Relaxed structures: CaRu on amorphous Al2O3

The learned potential PET-MAD made the oxide and the electrode by melting and quenching. DFT then relaxed the atoms toward forces of 0.1 eV/Å.

A periodic stack of oxide and electrode (Al58Ca22O87Ru21), relaxed in r2SCAN:
188
Lattice="10.5 0 0 0 10.5 0 0 0 27.1511" pbc="T T T"
O 9.031 2.602 0.025
O 0.989 6.798 0.23
O 9.266 5.86 0.299
O 4.639 10.294 0.256
Al 1.796 3.095 0.392
O 6.63 6.819 0.378
O 9.021 8.455 0.359
O 3.567 2.674 0.544
Al 8.739 10.296 0.51
Al 4.851 1.445 0.604
O 0.337 3.949 1.096
Al 5.332 5.839 1.087
O 1.279 1.451 1.17
O 2.154 9.23 1.231
Al 7.647 7.905 1.318
O 3.716 6.42 1.425
Al 0.164 5.687 1.524
O 7.362 9.586 1.716
O 9.386 0.82 1.825
Al 9.509 2.651 1.775
O 5.889 1.478 2.058
O 8.03 3.49 2.434
O 5.996 5.086 2.507
Al 0.521 0.839 2.716
O 1.385 6.119 2.788
Al 6.62 0.055 2.926
O 7.523 7.077 2.869
Al 2.045 9.342 2.924
Al 7.864 5.229 3.023
Al 3.043 6.492 3.033
O 9.598 5.576 3.066
Al 6.646 2.648 3.174
O 10.497 2.422 3.381
O 0.278 9.601 3.391
O 2.26 0.519 3.519
O 2.921 8.086 3.824
O 7.342 1.242 4.096
O 3.658 5.273 4.142
O 5.917 9.377 4.092
O 5.339 3.238 4.221
Al 5.471 5.062 4.241
Al 0.339 6.02 4.239
Al 6.937 7.857 4.329
O 7.332 4.823 4.702
Al 0.213 2.987 5.027
Al 10.249 9.14 5.039
O 5.692 6.754 5.054
O 8.435 8.378 5.12
O 1.02 4.629 5.166
O 0.602 7.489 5.188
Al 2.369 0.714 5.274
O 4.181 0.944 5.615
Al 2.391 8.055 5.573
Al 2.77 4.849 5.689
Al 5.215 9.981 5.671
Al 7.9 1.308 5.824
Al 4.967 2.58 5.818
O 1.317 1.946 5.875
O 9.119 2.833 5.886
O 1.649 9.662 5.903
O 9.324 10.492 6.093
Al 7.798 4.059 6.245
O 4.14 8.737 6.327
O 6.663 2.612 6.445
O 3.027 6.514 6.354
O 3.798 3.69 6.508
O 6.744 10.375 6.503
Al 4.775 7.072 6.577
Al 8.119 9.239 6.667
O 7.939 5.092 7.616
Ca 10.482 1.548 7.859
O 8.235 8.118 7.937
O 5.671 6.752 7.992
Ca 2.502 9.363 8.448
Al 7.425 6.614 8.531
Ca 3.294 2.92 8.843
Ca 0.356 5.895 9.206
Ca 6.264 0.644 9.595
Ca 7.754 3.761 9.607
Ca 9.175 9.005 9.86
Ca 4.804 6.706 10.122
Ru 0.786 3.179 10.371
Ru 1.267 0.54 10.484
Ru 9.288 1.376 10.786
Ru 3.824 10.048 10.85
Ru 7.912 6.491 11.164
Ru 1.695 8.266 11.346
Ru 3.051 2.062 11.543
Ru 5.269 2.912 11.615
Ru 9.738 4.547 11.578
Ru 6.123 8.945 11.663
Ru 10.261 6.928 12.005
Ca 2.401 5.109 12.061
Ru 7.658 0.354 12.29
Ru 6.691 4.629 12.268
Ru 10.324 9.963 12.337
Ru 5.152 0.684 12.546
Ru 0.592 1.925 12.538
Ru 3.888 8.151 12.57
Ru 8.362 2.823 12.717
Ru 8.385 8.51 12.679
Ru 2.262 10.346 12.722
Ru 5.985 6.819 12.9
Ca 1.31 8.034 14.413
Ca 0.027 3.967 14.487
Ca 2.935 1.817 14.687
Ca 6.468 2.543 14.669
Ca 8.269 6.4 14.693
Ca 5.81 9.275 14.69
Ca 9.548 0.601 14.798
Ca 4.522 5.579 14.909
Ca 1.376 5.519 17.471
Ca 8.416 3.643 17.834
Ca 9.254 9.152 18.106
Ca 4.823 3.065 18.72
Ca 1.015 2.034 18.865
O 2.048 6.36 19.399
O 4.939 5.245 19.507
O 9.847 7.647 19.722
O 7.973 4.76 19.752
O 6.467 2.137 20.083
O 8.091 9.727 20.114
Al 6.534 5.621 20.191
Al 3.531 5.976 20.288
O 6.906 7.365 20.317
Al 0.723 6.861 20.478
Al 7.065 0.525 20.679
Al 9.442 4.097 20.659
Al 8.529 8.125 20.771
O 4.179 7.431 21.188
Al 5.684 8.299 21.282
O 5.548 10.078 21.307
O 0.076 5.373 21.407
Al 6.689 3.063 21.622
O 2.838 5.441 21.838
O 1.396 7.837 21.789
O 6.215 4.907 21.864
O 8.447 3.503 22.101
O 7.592 1.15 22.195
O 9.128 7.836 22.433
Al 4.845 0.516 22.645
O 5.274 2.312 22.6
Al 1.323 5.048 22.666
Al 2.959 7.13 22.668
Al 3.229 2.741 22.837
O 6.488 7.808 22.773
O 3.117 0.858 23.094
Al 8.506 2.16 23.238
Al 6.002 6.1 23.154
O 1.56 3.409 23.29
Al 0.279 7.769 23.303
O 3.413 8.702 23.637
O 4.419 6.405 23.841
O 1.47 6.457 23.767
O 0.646 9.521 23.816
Al 8.02 7.833 23.897
O 9.942 1.525 24.032
Al 2.341 10.044 24.036
O 5.498 0.429 24.309
O 8.156 9.616 24.366
Al 5.562 2.223 24.485
O 7.339 2.461 24.53
O 7.21 6.201 24.477
Al 0.512 2.894 24.62
O 4.047 3.183 24.556
Al 9.767 10.311 24.628
Al 4.47 7.865 24.828
O 9.655 7.531 24.866
O 10.072 4.237 25.068
Al 6.666 10.034 25.302
O 5.977 8.461 25.4
O 2.361 10.235 25.82
O 1.374 2.242 25.976
Al 6.727 5.729 26.084
Al 7.463 2.41 26.341
Al 4.058 3.724 26.262
O 3.443 7.724 26.272
O 5.624 2.377 26.388
O 7.515 4.256 26.415
O 10.113 10.446 26.361
O 7.473 0.531 26.556
Al 9.286 4.285 26.586
O 5.082 5.154 26.603
Al 9.97 7.285 26.568
O 2.522 4.63 26.677
Al 1.155 0.654 26.76
Al 2.645 6.343 27.046
Al 3.276 9.327 27.084

A periodic stack of oxide and electrode (Al58Ca22O87Ru21), relaxed in r2SCAN:
188
Lattice="10.5 0 0 0 10.5 0 0 0 25.8237" pbc="T T T"
O 2.355 1.705 0.199
O 7.163 2.442 0.182
O 6.754 7.529 0.549
Al 8.335 1.165 0.555
O 2.107 9.724 0.73
Al 2.056 7.922 0.934
O 0.215 3.134 1.119
O 5.163 3.607 1.11
O 3.991 7.899 1.09
Al 0.116 9.951 1.054
Al 6.951 4.134 1.155
Al 1.353 4.645 1.279
Al 2.41 0.743 1.647
O 0.335 8.255 1.694
O 2.011 6.382 1.867
O 8.983 0.303 1.955
O 10.306 5.27 2.124
O 6.62 5.517 2.342
Al 7.12 7.192 2.32
Al 9.65 3.656 2.416
O 2.623 4.122 2.417
O 0.902 0.495 2.472
Al 4.143 3.311 2.528
O 7.914 3.483 2.46
O 3.703 1.52 2.725
Al 10.427 6.916 2.765
Al 4.28 8.007 2.824
O 6 8.335 3.138
O 8.672 7.302 3.187
Al 9.95 0.803 3.42
Al 2.438 5.615 3.51
O 3.539 9.394 3.693
O 9.944 2.57 3.808
Al 6.923 4.489 3.932
O 3.904 6.618 3.876
O 5.036 3.824 3.989
Al 4.125 0.569 4.137
O 1.022 6.594 4.191
O 8.781 5.045 4.59
O 5.85 0.373 4.663
Al 6.161 9.116 4.768
O 9.671 10.393 4.831
O 2.442 4.382 4.852
O 6.601 6.099 4.915
Al 8.306 6.786 4.946
O 7.382 3.029 5.061
Al 9.115 3.412 5.166
Al 4.969 6.544 5.37
O 7.591 8.53 5.462
Al 3.179 9.114 5.526
Al 4.033 3.844 5.623
O 3.233 0.406 5.675
O 4.817 8.326 5.717
Al 6.482 1.722 5.787
Al 0.866 6.959 5.917
O 9.695 7.492 5.932
Al 9.13 9.236 5.965
Al 1.354 4.023 6.197
O 4.904 2.372 6.262
O 1.88 8.342 6.335
O 10.253 3.379 6.464
O 4.407 5.351 6.468
O 2.682 3.156 6.97
O 1.183 5.601 6.998
O 7.418 1.288 7.169
Al 3.479 1.531 7.187
O 9.302 9.786 7.628
Al 8.862 0.959 8.205
Ca 3.084 5.301 8.373
Ca 0.973 9.377 8.396
Ca 9.954 4.283 8.681
Ca 6.476 2.431 9.055
Ca 4.346 10.147 9.633
Ca 7.964 9.006 9.724
Ca 1.704 1.867 10.25
Ru 9.095 1.761 10.477
Ca 4.498 7.145 11.217
Ru 10.167 10.241 11.248
Ru 2.12 4.676 11.313
Ca 0.614 7.01 11.289
Ru 1.958 9.563 11.304
Ru 6.498 0.707 11.39
Ru 10.327 3.657 11.602
Ca 7.885 5.084 12.046
Ca 4.599 3.069 12.069
Ru 4.651 9.987 12.466
Ru 7.75 2.187 12.88
Ru 2.529 0.799 12.998
Ru 10.049 1.579 13.23
Ru 1.697 3.08 13.2
Ru 2.868 5.846 13.275
Ca 7.871 9.507 13.271
Ru 2.805 8.251 13.44
Ru 0.568 9.898 13.6
Ru 5.445 5.948 13.685
Ru 5.183 8.286 14.142
Ru 6.408 3.556 14.306
Ru 10.021 3.989 14.398
Ca 0.315 7.057 14.599
Ca 4.85 0.938 14.868
Ru 4.114 4.145 15.039
Ru 1.719 4.682 15.236
Ca 7.459 5.926 15.487
Ru 3.832 6.643 15.567
Ca 1.439 1.872 15.728
Ca 8.409 1.711 15.762
Ca 2.321 9.062 16.355
Ca 5.853 3.39 17.438
Ca 10.146 4.832 17.403
Ca 5.756 8.327 17.492
Al 3.134 0.922 18.095
Ca 3.161 5.627 18.132
O 7.451 1.746 18.395
O 4.766 1.648 18.547
O 7.824 8.381 18.631
O 2.113 9.991 18.662
O 10.251 3.245 18.98
O 9.821 0.531 19.112
Al 8.944 2.103 19.288
O 4.708 4.253 19.335
Al 8.228 6.713 19.29
O 5.29 9.761 19.265
Al 6.159 0.825 19.447
O 2.497 2.159 19.379
Al 8.657 9.642 19.469
O 4.929 7.04 19.571
Al 0.782 10.174 19.726
Al 1.259 3.303 19.893
Al 4.193 2.647 19.97
O 2.111 4.827 20.216
O 7.231 5.232 20.181
Al 5.508 5.527 20.226
O 10.108 8.87 20.253
Al 4.723 8.575 20.389
O 7.604 0.098 20.522
O 5.659 1.876 20.851
O 8.396 2.648 20.95
O 8.114 7.373 21.146
O 1.194 0.049 21.443
Al 8.178 4.371 21.4
O 3.285 8.712 21.469
O 0.732 2.898 21.567
Al 3.176 4.718 21.63
O 3.694 3.054 21.674
Al 9.564 8.149 21.759
Al 7.84 1.21 21.898
O 4.814 5.468 21.9
O 5.668 8.779 21.908
O 9.608 5.069 22.202
Al 1.824 9.135 22.324
Al 0.547 1.377 22.415
Al 5.029 2.118 22.539
Al 7.094 7.987 22.484
Al 0.554 4.238 22.719
O 0.539 7.97 22.704
O 9.385 0.849 22.802
Al 4.262 9.381 22.938
O 4.126 0.68 23.046
O 7.331 4.391 22.967
O 2.092 5.144 22.975
O 8.511 8.924 23.063
O 6.609 1.173 23.166
Al 5.694 5.151 23.492
O 6.706 6.789 23.743
O 1.5 1.6 23.828
O 2.629 9.501 23.832
O 5.119 3.418 23.949
Al 8.807 4.693 24.032
O 10.219 3.603 24.18
Al 9.155 10.261 24.266
O 5.263 9.027 24.438
O 9.383 6.46 24.544
Al 0.21 7.633 24.457
Al 6.083 0.128 24.56
Al 2.937 0.718 24.554
Al 2.666 5.646 24.625
O 4.419 6.11 24.666
O 1.747 7.115 25.132
Al 7.756 6.714 25.193
O 10.2 9.137 25.172
O 7.662 10.397 25.278
O 4.798 0.987 25.436
Al 0.761 2.473 25.35
O 9.934 1.063 25.514
Al 5.426 2.61 25.511
O 1.947 4.356 25.493
O 7.654 4.972 25.531
Al 5.084 7.61 25.527

A periodic stack of oxide and electrode (Al58Ca22O87Ru21), relaxed in r2SCAN:
188
Lattice="10.5 0 0 0 10.5 0 0 0 26.8127" pbc="T T T"
O 8.558 8.53 0.257
O 6.456 0.188 0.438
O 1.025 1.144 0.499
O 8.548 2.177 0.673
O 5.955 7.573 0.677
Al 6.779 6.043 0.862
Al 6.91 9.011 0.943
Al 9.707 7.358 0.979
Al 2.682 1.436 1.236
Al 10.095 1.787 1.345
Al 3.778 6.219 1.386
O 5.277 5.127 1.469
Al 2.245 8.882 1.593
Al 7.407 1.053 1.842
O 8.269 6.533 1.867
O 0.75 7.862 1.872
O 3.357 2.85 2.041
O 6.29 2.306 2.327
O 2.559 0.006 2.353
Al 5.082 3.507 2.374
O 2.498 5.366 2.398
O 3.484 7.789 2.37
O 9.2 0.762 2.57
O 7.129 9.738 2.596
O 0.339 2.705 2.731
Al 1.349 6.555 3.049
O 10.343 5.701 3.282
Al 2.67 3.723 3.452
Al 8.649 6.171 3.525
Al 10.247 1.247 3.87
O 4.389 4.204 3.901
Al 10.231 3.979 3.984
Al 2.526 0.326 4.104
Al 3.832 7.877 4.21
Al 7.11 9.098 4.234
O 8.441 4.576 4.324
O 5.679 8.065 4.434
O 2.894 1.994 4.474
O 1.937 7.434 4.469
O 8.34 7.64 4.477
O 0.824 0.073 4.705
O 1.421 4.265 4.665
O 3.537 9.595 4.83
O 9.92 2.47 5.033
Al 4.663 4.826 5.514
O 4.089 6.559 5.536
O 7.213 10.31 5.619
O 5.553 2.468 5.725
Al 3.87 2.206 5.965
Al 7.83 4.519 6.034
O 6.251 5.375 6.059
Al 5.675 7.28 6.087
Al 8.789 7.34 6.217
Al 1.451 7.446 6.174
O 10.299 8.253 6.303
Al 6.8 1.507 6.423
Al 1.72 4.387 6.407
Al 0.506 9.906 6.39
O 3.436 3.892 6.495
Al 3.643 9.755 6.633
O 8.99 5.671 6.725
Al 9.828 2.306 6.781
O 8.079 2.836 6.771
O 7.222 7.759 6.883
O 3.298 0.925 7.01
O 2.038 8.99 6.963
O 1.5 5.983 7.06
O 5.033 8.788 7.071
O 10.323 0.694 7.342
O 0.615 3.376 7.352
Al 6.81 9.532 7.417
O 6.332 0.716 7.899
Ca 10.425 5.335 8.709
Ca 1.78 1.77 8.809
Ca 6.96 7.074 9.36
Ca 9.325 10.071 9.709
Ca 2.348 8.492 9.842
Ca 3.661 5.109 9.893
Ca 5.792 10.455 10.062
Ca 7.725 3.551 10.507
Ru 9.247 6.66 11.189
Ru 1.655 0.593 11.414
Ru 0.993 6.002 11.357
Ru 1.518 3.591 11.491
Ru 5.055 7.71 11.699
Ru 10.077 1.736 11.933
Ru 7.506 8.192 11.954
Ca 3.964 2.063 12.085
Ru 5.452 5.251 12.128
Ru 9.72 4.293 12.389
Ru 8.104 0.174 12.537
Ru 2.751 7.102 12.522
Ru 3.274 9.578 12.481
Ca 0.153 8.96 12.586
Ru 3.204 4.745 12.819
Ru 7.639 5.643 12.763
Ru 5.832 9.852 13.018
Ca 6.846 2.551 13.48
Ru 0.825 2.897 13.888
Ru 1.884 0.842 14.225
Ru 9.604 0.831 14.298
Ca 0.991 5.991 14.488
Ru 4.263 0.198 14.585
Ca 4.909 7.047 14.624
Ca 8.24 8.113 14.644
Ru 2.28 8.715 14.63
Ca 8.845 4.313 15.318
Ca 3.634 3.09 15.444
Ru 0.333 9.623 15.53
Ca 7.006 0.396 16.097
Ca 0.148 1.849 16.941
Ca 3.001 9.942 17.205
Ca 2.72 6.102 17.77
Ca 9.872 7.795 17.802
Ca 6.396 5.251 18.031
O 9.184 1.559 18.63
Al 8.53 10.399 19
O 6.696 3.47 19.487
Al 8.141 2.468 19.685
O 2.522 9.665 19.682
O 10.102 9.633 19.815
O 9.785 6.787 19.896
O 7.019 6.213 19.986
O 3.197 6.624 19.984
O 4.691 1.392 20.148
O 7.403 0.858 20.23
O 5.27 8.874 20.238
O 1.324 1.848 20.299
Al 1.074 10.472 20.316
Al 8.632 5.519 20.371
Al 3.495 8.367 20.392
Al 5.368 3.043 20.497
O 3.639 3.711 20.51
O 9.259 3.709 20.48
Al 5.856 0.083 20.684
Al 3.077 1.978 20.667
Al 6.619 7.754 20.751
Al 9.662 8.249 20.906
Al 2.95 5.267 21.124
Al 0.37 3.247 21.166
O 8.017 8.66 21.165
O 1.174 4.91 21.484
O 3.18 8.218 22.147
O 1.024 10.231 22.059
O 8.763 5.831 22.172
O 5.609 2.938 22.251
O 0.302 7.737 22.251
O 5.562 0.056 22.416
O 3.123 1.494 22.373
Al 0.042 6.001 22.501
O 6.096 7.393 22.453
O 3.962 5.526 22.63
O 0.478 2.603 22.818
Al 4.401 7.234 23.03
Al 1.631 8.712 23.06
Al 1.597 1.015 23.183
Al 4.751 1.561 23.2
Al 7.439 6.45 23.303
Al 5.125 4.266 23.381
O 6.432 5.207 23.923
Al 5.779 9.637 23.97
O 0.229 5.339 24.129
O 4.134 3.075 24.234
O 2.121 10.018 24.222
O 1.974 7.388 24.441
Al 0.445 3.437 24.462
O 4.586 8.276 24.484
O 8.563 6.998 24.602
O 7.324 9.375 24.576
O 5.032 0.571 24.693
O 1.478 1.804 24.87
O 9.366 3.659 25.275
Al 8.751 8.77 25.263
O 10.224 9.684 25.304
Al 2.93 2.787 25.442
Al 9.214 5.521 25.441
O 1.856 4.192 25.539
Al 1.515 5.989 25.547
Al 3.146 8.168 25.552
Al 1.196 10.485 25.742
O 6.38 2.699 25.876
Al 5.497 1.289 26.22
Al 7.907 3.297 26.274
O 10.45 6.302 26.528
O 3.713 1.689 26.629
O 7.792 5.087 26.567
O 3.001 6.644 26.616
O 2.398 9.335 26.703

A periodic stack of oxide and electrode (Al58Ca22O87Ru21), relaxed in r2SCAN:
188
Lattice="10.5 0 0 0 10.5 0 0 0 26.0234" pbc="T T T"
O 7.81 2.783 0.041
O 5.038 2.804 0.201
Al 7.495 6.656 0.411
O 7.994 0.033 0.453
Al 4.78 4.701 0.505
O 5.715 6.244 0.467
O 3.015 4.697 0.945
O 3.521 7.999 0.897
O 4.331 0.224 0.952
Al 1.881 7.116 1.111
Al 6.489 2.741 1.178
O 0.452 5.848 1.205
Al 2.722 9.685 1.167
Al 0.53 1.591 1.322
O 7.026 8.108 1.504
Al 5.142 7.617 1.625
O 1.959 0.674 1.856
O 1.232 3.018 1.973
O 5.942 4.172 1.99
O 1.373 8.68 1.993
Al 8.042 0.437 2.123
O 6.532 1.356 2.28
O 8.028 5.956 2.3
O 9.632 1.175 2.361
Al 1.865 4.616 2.422
Al 5.078 0.321 2.536
Al 9.803 5.895 2.614
O 2.353 6.359 2.767
O 5.045 9.068 2.852
Al 2.475 1.976 3.054
Al 6.539 5.354 3.13
O 5.033 6.424 3.129
Al 7.984 8.161 3.054
O 9.688 7.605 3.189
O 3.069 3.631 3.548
O 7.812 9.92 3.525
Al 0.612 8.569 3.617
O 4.013 1.151 3.658
O 0.337 4.941 3.706
Al 10.125 0.986 4.028
Al 3.442 6.496 4.103
O 1.266 1.524 4.288
O 7.018 7.56 4.431
Al 5.535 8.537 4.478
O 10.304 9.833 4.599
O 7.21 4.843 4.698
O 8.803 1.635 4.988
O 1.527 7.991 5.047
Al 3.701 3.861 5.21
O 4.135 7.756 5.219
Al 7.279 0.473 5.274
O 5.646 10.091 5.256
Al 4.462 0.983 5.441
Al 0.894 4.819 5.392
O 2.701 5.345 5.359
O 6.138 1.913 5.531
Al 7.652 6.372 5.726
Al 6.71 3.568 5.923
Al 1.696 1.485 6.011
Al 2.887 8.751 6.035
O 2.938 10.488 5.998
O 3.292 2.377 6.095
O 0.646 3.231 6.148
O 5.113 4.36 6.109
Al 9.792 9.922 6.37
Al 9.555 2.422 6.453
O 0.271 5.826 6.65
O 8.075 10.088 6.56
Al 0.826 7.433 6.697
O 0.138 0.933 6.799
O 8.185 3.411 6.976
O 10.172 8.544 7.32
O 2.426 7.77 7.419
Ca 4.543 6.207 7.454
Ca 7.858 8.331 8.217
Ca 9.439 5.112 8.43
Ca 2.915 3.17 8.573
Ca 2.194 7.25 9.699
Ru 5.861 6.755 9.868
Ca 5.148 9.952 9.875
Ca 6.62 3.39 10.098
Ru 4.169 5.007 10.537
Ru 1.839 4.681 11.019
Ru 8.077 6.345 11.007
Ca 0.184 2.367 11.138
Ru 3.849 2.376 11.059
Ca 9.846 8.881 11.111
Ru 10.267 5.83 11.472
Ru 4.144 7.346 11.706
Ru 6.718 8.599 11.744
Ru 7.786 0.243 11.923
Ca 2.541 10.42 11.908
Ru 5.593 1.192 12.349
Ru 6.125 5.931 12.376
Ru 1.591 7.384 12.649
Ru 5.144 3.806 12.682
Ru 2.677 2.976 13.118
Ca 8.088 3.406 13.217
Ru 3.171 5.495 13.246
Ru 9.811 0.474 13.27
Ru 0.736 4.71 13.491
Ca 8.754 7.289 13.834
Ca 4.522 8.736 13.98
Ru 0.998 9.281 14.027
Ru 0.348 2.382 14.245
Ru 4.585 1.678 14.4
Ru 2.291 0.799 14.587
Ca 7.239 0.096 14.699
Ca 5.452 5.195 15.216
Ca 1.69 6.84 15.543
Ca 2.603 3.162 16.252
Ca 10.335 0.318 16.447
Ca 9.406 4.362 16.384
Ca 3.575 10.159 17.082
Ca 6.164 2.2 17.667
Ca 7.175 7.064 18.129
O 9.261 5.6 18.309
O 10.267 0.145 18.804
O 2.648 10.203 19.242
O 7.587 1.358 19.413
O 0.919 7.814 19.447
Al 3.579 1.422 19.526
Al 8.692 4.215 19.488
Al 9.966 6.682 19.528
Al 0.986 9.596 19.47
O 10.084 2.902 19.692
O 8.682 7.923 19.744
Al 9.296 1.238 19.764
O 5.137 2.712 19.916
O 2.636 2.944 20.117
O 0.881 5.464 20.086
O 6.037 7.352 20.087
Al 1.067 3.685 20.344
Al 6.708 2.315 20.58
Al 2.05 6.783 20.572
O 3.39 5.549 20.705
Al 4.129 3.93 20.798
O 3.409 7.961 20.762
O 9.099 5.544 20.896
O 7.809 3.562 21.034
Al 7.453 7.889 20.968
Al 4.749 6.706 21.131
Al 2.981 9.595 21.248
O 1.181 9.892 21.223
O 3.835 0.649 21.3
O 5.638 5.006 21.418
O 9.171 0.565 21.536
Al 7.422 5.067 21.918
O 6.383 1.414 22.074
O 0.744 3.934 22.066
Al 10.46 5.552 22.086
O 6.959 9.116 22.171
O 1.074 6.965 22.257
Al 0.18 0.158 22.398
Al 7.615 0.211 22.411
O 7.543 6.781 22.358
Al 4.664 1.585 22.54
O 4.241 3.292 22.523
O 4.998 6.754 23.016
O 2.942 8.976 23.076
O 0.912 1.544 23.256
Al 5.074 4.846 23.277
Al 6.476 7.706 23.487
Al 0.244 3.219 23.571
Al 1.404 8.11 23.648
O 6.844 4.519 23.651
O 9.676 5.226 23.653
O 0.423 9.623 23.813
O 9.129 2.712 24.046
O 7.963 0.188 24.119
O 4.447 0.796 24.105
Al 3.976 9.564 24.343
O 5.613 9.001 24.627
Al 1.293 0.611 24.741
Al 8.24 4.147 24.671
O 4.092 4.677 24.771
O 0.965 4.192 24.942
O 7.663 7.756 24.957
O 1.19 7.123 25.189
Al 8.688 1.393 25.254
Al 10.479 5.706 25.334
Al 7.263 9.455 25.286
O 2.48 2.11 25.404
Al 2.602 3.898 25.41
O 2.519 9.967 25.413
Al 4.071 1.456 25.713
O 10.429 1.121 25.789
O 8.696 5.431 25.863

A periodic stack of oxide and electrode (Al58Ca22O87Ru21), relaxed in r2SCAN:
188
Lattice="10.5 0 0 0 10.5 0 0 0 25.3208" pbc="T T T"
O 7.429 8.089 0.005
Al 9.745 3.082 0.353
O 6.758 5.363 0.641
O 1.778 5.742 0.582
Al 0.12 6.094 0.688
O 1.057 2.987 0.996
O 4.125 1.397 1.095
O 8.949 1.642 1.202
O 3.944 4.307 1.179
O 6.365 2.88 1.313
O 9.687 4.685 1.319
O 2.347 9.293 1.289
O 6.565 10.412 1.34
Al 4.783 10.098 1.369
Al 9.823 0.086 1.529
Al 7.27 1.449 1.743
Al 7.14 8.707 1.678
Al 4.688 2.857 1.938
O 0.132 7.409 1.94
O 5.362 8.329 1.871
Al 2.693 5.304 1.97
O 0.748 0.783 2.239
O 8.809 9.339 2.338
Al 6.804 5.597 2.401
Al 1.703 8.089 2.395
O 7.645 7.166 2.591
Al 1.195 2.626 2.723
O 2.972 6.925 2.724
Al 2.342 0.134 2.796
O 4.115 10.28 3.05
Al 9.367 4.464 3.051
Al 9.269 7.655 3.139
O 7.65 4.27 3.241
Al 4.627 7.4 3.182
O 1.979 4.464 3.37
O 5.343 5.791 3.388
O 7.206 1.484 3.487
O 2.481 1.793 3.579
O 10.183 3.018 3.607
O 5.079 3.172 3.626
O 1.523 9.27 3.731
O 9.613 5.938 3.873
Al 6.84 3.087 4.335
O 4.705 8.291 4.685
Al 4.784 10.068 4.684
Al 4.772 4.535 4.824
O 9.811 8.135 4.812
O 9.563 0.318 4.851
Al 7.784 0.607 4.926
Al 9.933 2.081 5.101
Al 2.215 5.012 5.143
Al 0.337 9.536 5.069
Al 2.635 1.965 5.362
O 8.207 2.338 5.531
O 3.759 5.945 5.506
Al 9.888 6.484 5.515
O 6.348 10.336 5.474
O 3.56 0.459 5.605
O 3.248 3.603 5.652
O 6.168 3.998 5.731
O 0.949 2.059 5.893
O 0.876 5.686 5.997
Al 4.539 7.413 6.247
O 1.175 9.751 6.551
O 8.849 6.256 6.872
O 6.082 7.263 7.034
Al 2.864 10.165 7.104
O 3.776 8.641 7.232
Ca 7.309 3.097 7.56
Ca 0.426 0.915 7.929
Al 7.415 6.534 7.911
Ca 5.888 9.718 7.946
Ca 3.732 3.683 8.196
Ca 0.007 5.451 8.247
Ru 3.248 1.065 9.155
Ca 2.63 8.902 9.706
Ru 5.491 1.691 9.754
Ca 1.059 2.763 10.561
Ca 5.762 7.122 10.762
Ca 8.393 0.787 11.028
Ca 7.483 4.218 11.128
Ru 5.339 10.202 11.175
Ru 4.202 3.147 11.273
Ca 2.229 5.746 11.393
Ca 9.523 7.866 11.572
Ru 3.287 0.876 11.755
Ru 1.122 10.447 12.016
Ru 0.04 4.29 12.825
Ru 6.96 9.412 12.791
Ru 4.872 4.793 12.867
Ru 0.319 1.838 13.21
Ru 2.458 3.384 13.244
Ca 3.571 8.621 13.235
Ca 5.671 1.702 13.409
Ru 8.549 2.689 13.522
Ru 6.715 7.059 13.473
Ru 8.861 5.801 13.772
Ru 0.731 6.882 14.002
Ru 8.687 0.289 14.113
Ru 6.902 4.34 14.061
Ru 0.465 9.442 14.065
Ru 2.71 5.638 14.204
Ru 8.943 8.145 14.431
Ru 4.886 6.478 14.847
Ca 2.259 0.99 15.136
Ca 6.288 9.37 15.583
Ca 0.345 4.417 15.658
Ca 7.821 2.369 16.37
Ca 4.035 4.088 16.404
Ca 7.43 6.051 16.425
Ca 2.537 7.746 16.428
Ca 9.963 9.875 17.194
O 1.909 3.969 17.696
Al 0.993 2.412 17.898
Al 8.97 4.435 18.37
O 3.57 8.161 18.391
O 8.051 1.628 18.539
O 7.158 4.634 18.507
O 6.641 9.593 18.666
O 4.125 5.069 18.944
O 6.235 7.17 18.928
O 9.363 8.038 18.932
Al 5.122 8.649 18.927
Al 2.357 5.032 18.993
O 10.192 3.087 19.056
O 1.585 6.663 19.164
O 0.161 0.431 19.307
Al 5.814 5.439 19.279
Al 7.679 8.204 19.287
Al 6.884 0.709 19.459
Al 9.374 1.535 19.806
O 9.614 5.356 19.827
Al 10.427 6.92 19.823
Al 2.898 7.811 20.009
O 5.498 1.319 20.231
O 2.506 1.391 20.467
O 4.497 9.025 20.54
Al 1.315 0.184 20.597
O 8.252 0.245 20.579
O 1.718 4.381 20.601
O 1.695 8.912 20.677
Al 10.441 4.025 20.759
O 7.509 8.143 21.05
Al 4.053 1.724 21.096
O 6.074 5.468 21.117
O 9.836 2.433 21.33
O 3.291 6.623 21.343
O 4.267 3.491 21.566
Al 3.041 4.839 21.655
O 0.012 7.096 21.664
Al 6.474 7.009 21.914
Al 8.165 9.628 21.913
Al 5.892 3.987 22.133
Al 4.995 9.631 22.127
O 7.245 2.87 22.189
Al 0.864 8.581 22.252
O 0.563 10.366 22.255
O 9.736 4.623 22.434
O 4.217 0.697 22.619
O 6.618 10.161 22.584
O 5.168 7.916 22.741
Al 9.071 2.958 22.886
Al 9.372 6.282 22.887
O 9.235 8.748 22.985
Al 7.015 1.308 23.058
O 7.513 6.435 23.241
Al 3.59 7.024 23.217
O 8.727 1.015 23.278
O 2.917 5.291 23.339
O 2.236 8.321 23.537
Al 10.404 0.548 23.773
O 5.588 4.353 23.858
O 0.105 2.422 24.105
O 3.317 2.83 24.341
Al 4.371 1.294 24.44
O 6.055 1.855 24.38
O 1.687 0.55 24.547
O 8.393 3.485 24.56
O 9.875 6.815 24.576
Al 3.933 4.667 24.66
O 4.58 6.508 24.714
Al 9.039 8.429 24.675
Al 6.399 6.646 24.769
Al 1.751 2.292 24.852
Al 2.549 9.544 24.858
O 4.261 9.976 24.917
Al 6.714 3.644 25.064
O 9.935 9.88 25.208
